Relaxed structures: P31c Si3N4(10-10) on Cmcm Sr2Ta2O7(010)

1 cell of Si3N4(10-10) on 2 of Sr2Ta2O7(010), with [0001] along [001]; the film is strained by +2.1% and +1.4% in the plane and −1.1% along its normal. The learned potential PET-MAD placed the film on the substrate, for up to three pairs of terminations. DFT then relaxed up to 6 Å on each side of the interface, with the rest of the substrate held and the rest of the film rigid, and the same atoms of each slab alone.

The interface (48 N, 56 O, 36 Si, 16 Sr and 16 Ta atoms), relaxed in r2SCAN+rVV10:
172
Lattice="0 5.6893 0 -7.9098 0 0 0 0 60.48" pbc="T T F"
O -5.931 2.858 7.449
O -1.976 2.858 7.449
O -5.932 5.657 7.461
O -1.977 5.657 7.461
Sr -3.955 4.257 7.955
Sr 0 4.257 7.955
Ta -5.931 1.418 8.568
Ta -1.976 1.418 8.568
O -3.955 1.422 8.931
O 0 1.422 8.931
O -5.933 0.03 10.298
O -1.978 0.03 10.298
O -5.935 2.824 10.29
O -1.98 2.824 10.29
Sr -7.904 1.424 11.534
Sr -3.95 1.424 11.534
Ta -5.928 4.268 11.522
Ta -1.973 4.268 11.522
O -3.955 4.267 11.731
O 0 4.267 11.731
O -5.932 0 13.012
O -1.977 0 13.012
O -5.932 2.845 13.012
O -1.977 2.845 13.012
O -3.955 1.422 14.293
O 0 1.422 14.293
Ta -5.932 1.422 14.509
Ta -1.977 1.422 14.509
Sr -3.955 4.267 14.467
Sr 0 4.267 14.467
O -5.932 2.893 15.717
O -1.977 2.893 15.717
O -5.932 5.641 15.717
O -1.977 5.641 15.717
O -3.955 4.267 17.077
O 0 4.267 17.077
Ta -5.932 4.267 17.363
Ta -1.977 4.267 17.363
O -5.932 2.907 18.634
O -1.977 2.907 18.634
O -5.932 5.627 18.634
O -1.977 5.627 18.634
Sr -3.955 1.422 18.8
Sr 0 1.422 18.8
Sr -5.932 4.267 20.816
Sr -1.977 4.267 20.816
O -3.955 0.062 20.982
O 0 0.062 20.982
O -3.955 2.783 20.982
O 0 2.783 20.982
Ta -3.955 1.422 22.254
Ta 0 1.422 22.254
O -5.932 1.422 22.54
O -1.977 1.422 22.54
O -3.955 0.048 23.9
O 0 0.048 23.9
O -3.955 2.796 23.9
O 0 2.796 23.9
Sr -5.932 1.422 25.15
Sr -1.977 1.422 25.15
Ta -3.955 4.267 25.108
Ta 0 4.267 25.108
O -5.932 4.267 25.323
O -1.977 4.267 25.323
O -3.955 0 26.605
O 0 0 26.605
O -3.955 2.845 26.605
O 0 2.845 26.605
O -1.973 1.294 27.917
O -5.936 1.52 27.895
Sr -1.996 4.284 28.042
Ta -3.952 1.422 28.107
Ta 0 1.394 28.103
Sr -5.926 4.238 28.067
O -3.843 2.98 29.177
O -0.109 2.992 29.205
O -4.151 0.037 29.391
O -7.719 0.089 29.453
O -5.964 3.904 30.611
O -1.942 4.472 30.753
Ta -0.056 3.99 30.973
Ta -3.954 4.159 30.986
Sr -5.917 1.294 31.44
O -0.236 2.471 31.904
O -3.888 2.594 31.885
O -4.212 5.433 32.261
O -7.427 5.163 32.496
Sr -2.331 1.181 33.01
Si -7.133 5.206 34.112
N -6.728 1.175 34.559
N -3.947 1.933 34.756
N -6.253 3.95 34.861
N -0.815 5.396 34.895
Si -5.516 2.319 35.055
N -1.371 2.533 35.278
Si -0.278 1.263 35.541
Si -1.22 4.115 35.994
Si -3.004 2.34 36.08
Si -6.235 4.122 36.625
N -2.817 4.03 36.678
N -5.51 2.577 36.848
N -7.812 1.196 37.207
N -7.859 4.127 37.178
N -5.332 5.48 37.156
N -2.725 1.092 37.318
Si -3.637 5.279 37.584
Si -6.16 1.235 37.697
Si -1.251 1.215 38.264
Si -0.255 4.09 38.856
N -1.152 2.642 39.24
N -3.87 4.994 39.301
N -1.19 5.484 39.263
N -6.068 1.152 39.422
N -6.641 3.986 39.73
Si -5.472 5.277 39.977
Si -2.506 5.273 40.355
Si -6.458 2.425 40.536
Si -1.52 2.431 40.92
N -2.692 1.143 41.166
N -2.152 3.976 41.467
N -7.834 2.12 41.554
N -5.156 2.64 41.681
N -5.089 5.497 41.664
Si -4.192 1.25 42.069
Si -5.207 4.09 42.661
Si -7.609 2.455 43.242
Si -2.215 4.1 43.203
N -6.777 3.999 43.456
N -3.861 1.247 43.769
N -1.37 2.66 43.753
N -3.857 4.098 43.765
N -1.371 5.503 43.779
N -6.775 1.156 44.072
Si -2.216 1.257 44.323
Si -7.607 5.302 44.284
Si -5.209 1.246 44.875
Si -4.189 4.094 45.464
N -5.089 2.655 45.871
N -5.153 5.484 45.852
N -7.836 4.965 45.969
N -2.154 1.128 46.058
N -2.687 3.986 46.366
Si -1.517 5.277 46.612
Si -6.461 5.273 46.991
Si -2.503 2.425 47.172
Si -5.475 2.431 47.556
N -6.647 1.143 47.802
N -6.107 3.976 48.102
N -3.879 2.12 48.19
N -1.198 2.639 48.267
N -1.156 5.482 48.289
Si -0.266 1.244 48.658
Si -1.267 4.058 49.272
Si -6.194 4.046 49.818
Si -3.629 2.421 49.926
N -2.731 3.93 50.218
N -7.856 1.27 50.33
N -5.345 2.602 50.337
N -7.835 4.032 50.338
N -5.511 5.374 50.642
Si -6.217 1.208 50.79
N -2.828 1.176 50.841
Si -1.237 1.264 51.501
Si -2.975 5.155 51.523
Si -0.344 4.147 52.004
N -1.362 5.421 52.242
Si -5.442 5.133 52.447
N -6.167 1.085 52.615
N -0.742 2.521 52.606
N -3.932 4.731 52.8
N -6.728 4.061 52.926
Si -7.021 2.411 53.05

The strained slab of P31c Si3N4(10-10) alone (48 N and 36 Si atoms), relaxed in r2SCAN+rVV10:
84
Lattice="0 5.6893 0 -7.9098 0 0 0 0 32" pbc="T T F"
Si -6.995 5.274 6.679
N -6.7 1.23 6.83
N -3.911 1.915 6.944
N -6.147 3.95 7.134
N -0.715 5.386 7.147
Si -5.427 2.317 7.308
N -1.337 2.594 7.511
Si -0.316 1.315 7.748
Si -2.952 2.333 8.223
Si -1.213 4.13 8.247
N -2.809 4.041 8.903
Si -6.207 4.084 8.954
N -5.5 2.551 9.108
N -7.818 1.199 9.422
N -7.844 4.131 9.434
N -5.328 5.472 9.409
N -2.706 1.099 9.516
Si -3.615 5.292 9.806
Si -6.176 1.218 9.938
Si -1.254 1.225 10.485
Si -0.258 4.097 11.106
N -1.148 2.646 11.478
N -3.862 5.013 11.532
N -1.186 5.496 11.498
N -6.08 1.15 11.662
N -6.635 3.991 11.967
Si -5.466 5.282 12.213
Si -2.5 5.278 12.592
Si -6.452 2.43 12.773
Si -1.514 2.435 13.157
N -2.686 1.148 13.403
N -2.146 3.98 13.703
N -7.827 2.125 13.791
N -5.15 2.644 13.918
N -5.082 5.502 13.901
Si -4.185 1.254 14.305
Si -5.201 4.094 14.898
Si -2.209 4.104 15.44
Si -7.603 2.459 15.478
N -6.771 4.003 15.693
N -3.855 1.251 16.006
N -1.364 2.664 15.989
N -3.85 4.102 16.001
N -1.365 5.507 16.015
N -6.769 1.161 16.309
Si -7.601 5.306 16.52
Si -2.21 1.261 16.559
Si -5.202 1.25 17.112
Si -4.182 4.098 17.7
N -5.083 2.66 18.107
N -5.146 5.488 18.089
N -7.83 4.97 18.206
N -2.147 1.132 18.295
N -2.68 3.991 18.602
Si -1.511 5.282 18.849
Si -6.455 5.278 19.227
Si -2.497 2.43 19.409
Si -5.468 2.435 19.793
N -6.641 1.148 20.038
N -6.101 3.98 20.339
N -3.873 2.125 20.426
N -1.192 2.644 20.504
N -1.15 5.487 20.526
Si -0.26 1.248 20.894
Si -1.261 4.062 21.509
Si -6.187 4.051 22.055
Si -3.623 2.426 22.163
N -2.725 3.934 22.455
N -7.85 1.274 22.566
N -5.338 2.607 22.574
N -7.829 4.036 22.574
N -5.505 5.379 22.878
Si -6.211 1.213 23.026
N -2.822 1.181 23.077
Si -1.231 1.268 23.738
Si -2.969 5.159 23.76
Si -0.338 4.151 24.24
N -1.356 5.426 24.479
Si -5.436 5.138 24.684
N -0.736 2.526 24.842
N -6.16 1.089 24.851
N -3.926 4.736 25.036
N -6.722 4.066 25.163
Si -7.015 2.416 25.286
